Relaxed structures: Si0.6875Ge0.3125/Si0.3125Ge0.6875 on Si0.5Ge0.5(001)

Each layer is strained to the substrate's lattice, and an alloy is one quasirandom cell.

A superlattice of the two layers (Ge50Si46), relaxed in r2SCAN:
96
Lattice="7.8362 0 0 0 7.8362 0 0 0 33.1701" pbc="T T T"
Si 3.878 3.897 0.646
Si 0.005 0.007 0.699
Ge 3.912 0.021 0.682
Si 0.036 3.91 0.686
Si 5.904 0.009 2.025
Si 1.966 3.931 2.037
Ge 5.867 3.905 1.999
Si 1.93 7.82 2.048
Ge 5.879 1.931 3.438
Ge 1.957 1.954 3.42
Si 1.936 5.879 3.386
Ge 5.901 5.901 3.4
Si 3.914 1.921 4.805
Si 0.004 1.974 4.806
Si 0.027 5.86 4.773
Ge 3.889 5.916 4.778
Si 0.005 3.923 6.118
Ge 3.915 3.896 6.14
Si 3.912 0.02 6.192
Ge 0.007 7.83 6.168
Si 1.981 0.003 7.544
Si 5.857 0 7.539
Ge 1.926 3.915 7.538
Ge 5.911 3.92 7.532
Si 1.954 1.933 8.894
Si 5.882 1.937 8.897
Si 1.958 5.903 8.889
Si 5.879 5.9 8.892
Si 0.006 1.942 10.229
Si 3.912 1.976 10.22
Si 0.002 5.895 10.224
Si 3.916 5.86 10.213
Si 0.026 3.918 11.532
Si 0.004 0.001 11.581
Si 3.892 3.923 11.561
Ge 3.914 7.831 11.593
Si 5.912 0.002 12.928
Si 1.944 3.94 12.907
Ge 5.891 3.915 12.899
Si 1.924 7.816 12.946
Ge 5.892 1.933 14.329
Ge 1.945 1.968 14.294
Si 1.917 5.87 14.276
Ge 5.922 5.901 14.311
Ge 3.882 5.882 15.641
Si 0.012 1.959 15.715
Si 3.909 1.955 15.663
Si 0.038 5.878 15.708
Si 0.038 0.005 17.05
Si 0.007 3.914 17.033
Ge 3.914 3.894 17.042
Ge 3.88 0.026 17.06
Si 1.933 0.015 18.444
Ge 5.904 0.006 18.424
Ge 1.929 3.905 18.447
Ge 5.909 3.914 18.439
Ge 1.949 5.908 19.824
Ge 1.966 1.929 19.874
Ge 5.868 1.954 19.882
Ge 5.887 5.884 19.855
Ge 0 1.93 21.314
Si 3.916 1.954 21.26
Ge 0.011 5.91 21.284
Ge 3.907 5.882 21.257
Ge 3.913 0.028 22.668
Ge 0.008 3.932 22.692
Ge 3.909 3.89 22.664
Si 0.004 7.825 22.696
Ge 1.933 0.002 24.102
Ge 1.96 3.915 24.128
Ge 5.875 3.943 24.104
Ge 5.902 7.811 24.078
Ge 5.915 1.949 25.498
Si 1.923 1.952 25.494
Si 1.977 5.884 25.489
Si 5.859 5.888 25.493
Ge 3.889 1.947 26.845
Si 3.915 5.889 26.822
Si 0.03 1.953 26.892
Ge 0.003 5.883 26.871
Si 0.005 3.893 28.226
Ge 3.915 3.95 28.218
Si 0.027 0.025 28.257
Ge 3.89 7.803 28.254
Ge 5.902 0.007 29.639
Ge 1.932 3.921 29.626
Ge 5.905 3.911 29.622
Si 1.935 7.834 29.63
Ge 1.981 1.932 31.035
Ge 1.937 5.905 31.028
Ge 5.854 1.966 31.082
Ge 5.899 5.87 31.052
Ge 3.909 5.859 32.443
Ge 0.017 1.955 32.48
Si 3.899 1.975 32.458
Ge 0.008 5.88 32.502
